Relaxed structures: Pm-3m FeRh(110) on 4H SiC(10-10)

5 cells of FeRh(110) on 2 of SiC(10-10), with [001] along [1-210]; the film is strained by +3.0% and −4.6% in the plane and +0.9% along its normal. The learned potential PET-MAD placed the film on the substrate, for up to three pairs of terminations. DFT then relaxed up to 6 Å on each side of the interface, with the rest of the substrate held and the rest of the film rigid, and the same atoms of each slab alone.

The interface (56 C, 30 Fe, 30 Rh and 56 Si atoms), relaxed in r2SCAN+rVV10:
172
Lattice="3.074 0 0 0 20.1256 0 0 0 43.2" pbc="T T F"
C 1.536 0.694 6.633
C 1.536 10.757 6.633
Si 1.536 2.399 6.695
Si 1.536 12.462 6.695
Si 3.072 9.985 7.242
Si 3.072 20.048 7.242
C 3.072 3.258 7.252
C 3.072 13.321 7.252
Si 3.072 5.066 7.548
C 3.071 8.194 7.479
Si 3.072 15.129 7.548
C 3.071 18.257 7.479
Si 1.535 7.62 8.214
Si 1.535 17.683 8.214
C 1.536 5.689 8.286
C 1.536 15.752 8.286
C 3.073 0.627 9.16
Si 0 2.467 9.195
C 3.073 10.69 9.16
Si 0 12.53 9.195
Si 1.536 0.002 10.03
C 1.536 3.169 10.018
Si 1.536 10.065 10.03
C 1.536 13.232 10.018
Si 1.537 5.047 10.091
C 1.536 8.179 10.067
Si 1.537 15.11 10.091
C 1.536 18.242 10.067
C 3.073 5.664 10.935
Si 0 7.579 10.929
C 3.073 15.727 10.935
Si 0 17.641 10.929
C 1.537 0.625 11.824
Si 1.537 2.516 11.824
C 1.537 10.687 11.824
Si 1.537 12.579 11.824
Si 0 0.001 12.712
C 0 3.147 12.712
Si 0 5.033 12.712
C 0 8.178 12.712
Si 0 10.064 12.712
C 0 13.21 12.712
Si 0 15.095 12.712
C 0 18.241 12.712
C 1.537 5.656 13.599
Si 1.537 7.548 13.599
C 1.537 15.719 13.599
Si 1.537 17.611 13.599
C 0 0.625 14.487
Si 0 2.516 14.487
C 0 10.687 14.487
Si 0 12.579 14.487
Si 1.537 0.001 15.374
C 1.537 3.147 15.374
Si 1.537 5.033 15.374
C 1.537 8.178 15.374
Si 1.537 10.064 15.374
C 1.537 13.21 15.374
Si 1.537 15.095 15.374
C 1.537 18.241 15.374
C 0 5.656 16.261
Si 0 7.548 16.261
C 0 15.719 16.261
Si 0 17.611 16.261
C 1.537 0.625 17.149
Si 1.537 2.516 17.149
C 1.537 10.687 17.149
Si 1.537 12.579 17.149
Si 0 0.001 18.036
C 0 3.147 18.036
Si 0 5.033 18.036
C 0 8.178 18.036
Si 0 10.064 18.036
C 0 13.21 18.036
Si 0 15.095 18.036
C 0 18.241 18.036
C 1.537 5.656 18.924
Si 1.537 7.548 18.924
C 1.537 15.719 18.924
Si 1.537 17.611 18.924
C 3.071 0.625 19.829
Si 0.001 2.517 19.83
C 3.072 10.695 19.817
Si 3.066 12.587 19.845
Si 1.533 0.021 20.733
C 1.539 3.133 20.727
Si 1.539 5.013 20.701
C 1.541 8.188 20.657
Si 1.536 10.077 20.704
Si 1.533 15.084 20.688
C 1.54 18.257 20.693
C 1.526 13.208 20.753
Si 0.005 7.534 21.492
C 3.072 15.736 21.549
Si 0.004 17.619 21.541
C 0.002 5.654 21.576
C 1.527 0.65 22.532
C 1.536 10.706 22.494
Si 1.546 2.539 22.555
Si 1.512 12.589 22.608
C 0.017 8.2 23.209
Si 3.054 15.059 23.298
C 0.007 18.293 23.32
C 0.011 3.178 23.401
Si 0.002 5.033 23.381
Si 0.001 10.067 23.361
C 3.041 13.224 23.45
Si 3.061 0.07 23.501
Si 1.557 7.624 24.075
Si 1.547 17.56 24.063
C 1.537 5.734 24.231
C 1.526 15.715 24.157
Fe 0.077 2.617 25.381
Rh 1.663 0.572 25.739
Fe 0.136 10.516 25.749
Fe 0.15 14.557 25.734
Rh 1.744 12.501 25.83
Fe 0.091 18.679 25.884
Fe 0.106 6.514 25.951
Rh 1.632 4.505 26.057
Rh 1.652 8.586 26.174
Rh 1.639 16.607 26.174
Fe 0.098 0.53 27.884
Rh 1.637 2.493 27.905
Fe 0.13 12.584 27.884
Fe 0.102 4.489 28.042
Rh 1.658 10.602 28.038
Rh 1.653 14.566 27.999
Rh 1.638 18.642 28.035
Rh 1.645 6.53 28.091
Fe 0.117 8.568 28.143
Fe 0.107 16.604 28.13
Rh 1.641 0.505 30.091
Fe 0.105 2.491 30.062
Rh 1.644 4.498 30.142
Fe 0.115 10.59 30.131
Rh 1.653 12.589 30.103
Fe 0.113 14.577 30.121
Fe 0.106 18.633 30.144
Fe 0.109 6.523 30.172
Rh 1.651 8.561 30.177
Rh 1.646 16.602 30.167
Fe 0.109 0.5 32.248
Rh 1.646 2.512 32.248
Fe 0.109 4.525 32.248
Rh 1.646 6.537 32.248
Fe 0.109 8.55 32.248
Rh 1.646 10.562 32.248
Fe 0.109 12.575 32.248
Rh 1.646 14.588 32.248
Fe 0.109 16.6 32.248
Rh 1.646 18.613 32.248
Rh 1.646 0.5 34.377
Fe 0.109 2.512 34.377
Rh 1.646 4.525 34.377
Fe 0.109 6.537 34.377
Rh 1.646 8.55 34.377
Fe 0.109 10.562 34.377
Rh 1.646 12.575 34.377
Fe 0.109 14.588 34.377
Rh 1.646 16.6 34.377
Fe 0.109 18.613 34.377
Fe 0.109 0.5 36.506
Rh 1.646 2.512 36.506
Fe 0.109 4.525 36.506
Rh 1.646 6.537 36.506
Fe 0.109 8.55 36.506
Rh 1.646 10.562 36.506
Fe 0.109 12.575 36.506
Rh 1.646 14.588 36.506
Fe 0.109 16.6 36.506
Rh 1.646 18.613 36.506

The strained slab of Pm-3m FeRh(110) alone (30 Fe and 30 Rh atoms), relaxed in r2SCAN+rVV10:
60
Lattice="3.074 0 0 0 20.1256 0 0 0 24" pbc="T T F"
Fe 0.099 2.57 6.63
Fe 0.099 6.595 6.63
Fe 0.099 10.62 6.63
Fe 0.099 14.645 6.63
Fe 0.099 18.671 6.63
Rh 1.638 0.558 6.836
Rh 1.638 4.583 6.836
Rh 1.638 8.608 6.836
Rh 1.638 12.633 6.836
Rh 1.638 16.658 6.836
Fe 0.1 0.557 8.814
Rh 1.637 2.57 8.842
Fe 0.1 4.582 8.814
Rh 1.637 6.595 8.842
Fe 0.1 8.608 8.814
Rh 1.637 10.62 8.842
Fe 0.1 12.633 8.814
Rh 1.637 14.646 8.842
Fe 0.1 16.658 8.814
Rh 1.637 18.671 8.842
Rh 1.637 0.557 10.949
Rh 1.637 4.582 10.949
Rh 1.637 8.607 10.949
Rh 1.637 12.632 10.949
Rh 1.637 16.658 10.949
Fe 0.1 2.57 10.954
Fe 0.1 6.595 10.954
Fe 0.1 10.62 10.954
Fe 0.1 14.645 10.954
Fe 0.1 18.671 10.954
Fe 0.1 0.558 13.065
Rh 1.637 2.57 13.065
Fe 0.1 4.583 13.065
Rh 1.637 6.595 13.065
Fe 0.1 8.608 13.065
Rh 1.637 10.62 13.065
Fe 0.1 12.633 13.065
Rh 1.637 14.646 13.065
Fe 0.1 16.658 13.065
Rh 1.637 18.671 13.065
Rh 1.637 0.558 15.194
Fe 0.1 2.57 15.194
Rh 1.637 4.583 15.194
Fe 0.1 6.595 15.194
Rh 1.637 8.608 15.194
Fe 0.1 10.62 15.194
Rh 1.637 12.633 15.194
Fe 0.1 14.646 15.194
Rh 1.637 16.658 15.194
Fe 0.1 18.671 15.194
Fe 0.1 0.558 17.323
Rh 1.637 2.57 17.323
Fe 0.1 4.583 17.323
Rh 1.637 6.595 17.323
Fe 0.1 8.608 17.323
Rh 1.637 10.62 17.323
Fe 0.1 12.633 17.323
Rh 1.637 14.646 17.323
Fe 0.1 16.658 17.323
Rh 1.637 18.671 17.323
